Relaxed surfaces of UPt7Hg2 (C2/m)

Miller indices refer to the conventional cell with roughly a = 14.8 Å, b = 4.1 Å, c = 5.8 Å, beta = 102.0°. A slab's termination, or an adsorbate's site, needn't be the most stable one. Unless it was free, the lattice is the bulk crystal's, which may come from another functional.

A (100) slab (4 Hg, 14 Pt and 2 U atoms), relaxed in RPBE:
20
Lattice="4.1437 0 0 0 11.7085 0 0 0 21.3416" pbc="T T F"
Hg 0 5.546 7.56
Hg 0 11.4 7.56
Pt 0 2.622 8.043
Pt 0 8.476 8.043
Pt 2.072 1.127 9.238
Pt 2.072 4.103 9.245
Pt 2.072 6.981 9.238
Pt 2.072 9.957 9.245
U 0 2.61 10.671
Pt 0 5.538 10.671
U 0 8.465 10.671
Pt 0 11.392 10.671
Pt 2.072 1.118 12.096
Pt 2.072 4.094 12.103
Pt 2.072 6.973 12.096
Pt 2.072 9.948 12.103
Pt 0 2.599 13.298
Pt 0 8.453 13.298
Hg 0 5.529 13.782
Hg 0 11.383 13.782

A (100) slab with H added as an adsorbate (1 H, 8 Hg, 28 Pt and 4 U atoms), relaxed in RPBE with the first 24 atoms held:
41
Lattice="8.2874 0 0 0 11.7085 0 0 0 21.3416" pbc="T T F"
Hg 0 5.546 6.31
Hg 4.144 5.546 6.31
Hg 0 11.4 6.31
Hg 4.144 11.4 6.31
Pt 0 2.622 6.793
Pt 4.144 2.622 6.793
Pt 0 8.476 6.793
Pt 4.144 8.476 6.793
Pt 2.072 1.127 7.988
Pt 6.216 1.127 7.988
Pt 2.072 4.103 7.995
Pt 6.216 4.103 7.995
Pt 2.072 6.981 7.988
Pt 6.216 6.981 7.988
Pt 2.072 9.957 7.995
Pt 6.216 9.957 7.995
U 0 2.61 9.421
U 4.144 2.61 9.421
Pt 0 5.538 9.421
Pt 4.144 5.538 9.421
U 0 8.465 9.421
U 4.144 8.465 9.421
Pt 0 11.392 9.421
Pt 4.144 11.392 9.421
Pt 2.074 1.107 10.84
Pt 6.214 1.131 10.847
Pt 2.079 4.087 10.836
Pt 2.049 6.993 10.845
Pt 6.215 9.98 10.833
Pt 6.219 4.073 10.852
Pt 6.177 6.94 10.9
Pt 2.019 9.924 10.874
Pt 4.112 8.494 12.045
Pt 0.008 2.582 12.056
Pt 4.135 2.594 12.054
Pt 8.221 8.444 12.107
Hg 4.094 5.505 12.535
H 6.645 7.826 12.459
Hg 0.004 11.393 12.544
Hg 4.128 11.397 12.533
Hg 0.109 5.453 12.553

A (100) slab with H added as an adsorbate (1 H, 8 Hg, 28 Pt and 4 U atoms), relaxed in RPBE with the first 24 atoms held:
41
Lattice="8.2874 0 0 0 11.7085 0 0 0 21.3416" pbc="T T F"
Hg 0 5.546 6.31
Hg 4.144 5.546 6.31
Hg 0 11.4 6.31
Hg 4.144 11.4 6.31
Pt 0 2.622 6.793
Pt 4.144 2.622 6.793
Pt 0 8.476 6.793
Pt 4.144 8.476 6.793
Pt 2.072 1.127 7.988
Pt 6.216 1.127 7.988
Pt 2.072 4.103 7.995
Pt 6.216 4.103 7.995
Pt 2.072 6.981 7.988
Pt 6.216 6.981 7.988
Pt 2.072 9.957 7.995
Pt 6.216 9.957 7.995
U 0 2.61 9.421
U 4.144 2.61 9.421
Pt 0 5.538 9.421
Pt 4.144 5.538 9.421
U 0 8.465 9.421
U 4.144 8.465 9.421
Pt 0 11.392 9.421
Pt 4.144 11.392 9.421
Pt 2.076 1.081 10.828
Pt 2.077 4.138 10.833
Pt 6.212 6.957 10.838
Pt 6.212 9.972 10.842
Pt 6.26 1.173 10.868
Pt 6.259 4.047 10.87
Pt 2.072 6.999 10.851
Pt 2.072 9.929 10.854
Pt 4.169 8.463 12.049
Pt 0.128 2.61 12.146
Pt 4.117 2.608 12.057
Pt 8.262 8.463 12.051
Hg 4.173 5.543 12.528
Hg 8.247 5.564 12.547
Hg 4.172 11.386 12.528
Hg 8.25 11.366 12.547
H 1.693 2.63 12.652

A (100) slab with H added as an adsorbate (1 H, 8 Hg, 28 Pt and 4 U atoms), relaxed in RPBE with the first 24 atoms held:
41
Lattice="8.2874 0 0 0 11.7085 0 0 0 21.3416" pbc="T T F"
Hg 0 5.546 6.31
Hg 4.144 5.546 6.31
Hg 0 11.4 6.31
Hg 4.144 11.4 6.31
Pt 0 2.622 6.793
Pt 4.144 2.622 6.793
Pt 0 8.476 6.793
Pt 4.144 8.476 6.793
Pt 2.072 1.127 7.988
Pt 6.216 1.127 7.988
Pt 2.072 4.103 7.995
Pt 6.216 4.103 7.995
Pt 2.072 6.981 7.988
Pt 6.216 6.981 7.988
Pt 2.072 9.957 7.995
Pt 6.216 9.957 7.995
U 0 2.61 9.421
U 4.144 2.61 9.421
Pt 0 5.538 9.421
Pt 4.144 5.538 9.421
U 0 8.465 9.421
U 4.144 8.465 9.421
Pt 0 11.392 9.421
Pt 4.144 11.392 9.421
Pt 2.072 1.011 10.806
Pt 2.072 4.207 10.815
Pt 6.216 6.948 10.836
Pt 6.216 9.981 10.84
Pt 6.216 1.196 10.883
Pt 6.216 4.024 10.885
Pt 2.072 7.025 10.856
Pt 2.072 9.902 10.86
Pt 0.203 2.611 12.092
Pt 3.941 2.611 12.092
Pt 4.187 8.464 12.055
Pt 8.244 8.464 12.055
H 2.072 2.65 12.437
Hg 4.193 5.554 12.542
Hg 8.238 5.554 12.542
Hg 4.191 11.379 12.539
Hg 8.24 11.379 12.539

A (100) slab with S added as an adsorbate (8 Hg, 28 Pt, 1 S and 4 U atoms), relaxed in RPBE with the first 24 atoms held:
41
Lattice="8.2874 0 0 0 11.7085 0 0 0 21.3416" pbc="T T F"
Hg 0 5.546 6.31
Hg 4.144 5.546 6.31
Hg 0 11.4 6.31
Hg 4.144 11.4 6.31
Pt 0 2.622 6.793
Pt 4.144 2.622 6.793
Pt 0 8.476 6.793
Pt 4.144 8.476 6.793
Pt 2.072 1.127 7.988
Pt 6.216 1.127 7.988
Pt 2.072 4.103 7.995
Pt 6.216 4.103 7.995
Pt 2.072 6.981 7.988
Pt 6.216 6.981 7.988
Pt 2.072 9.957 7.995
Pt 6.216 9.957 7.995
U 0 2.61 9.421
U 4.144 2.61 9.421
Pt 0 5.538 9.421
Pt 4.144 5.538 9.421
U 0 8.465 9.421
U 4.144 8.465 9.421
Pt 0 11.392 9.421
Pt 4.144 11.392 9.421
Pt 6.216 1.093 10.833
Pt 2.072 1.152 10.849
Pt 6.216 4.09 10.826
Pt 2.072 10.027 10.792
Pt 2.072 4.074 10.852
Pt 2.072 6.962 10.859
Pt 6.216 7.058 10.865
Pt 6.216 9.881 10.877
Pt 4.157 2.585 12.059
Pt 8.274 2.585 12.059
Pt 0.073 8.567 12.167
Pt 4.07 8.567 12.167
Hg 4.298 5.436 12.558
Hg 8.133 5.436 12.558
Hg 4.185 11.439 12.562
Hg 8.246 11.439 12.562
S 2.072 7.864 13.214
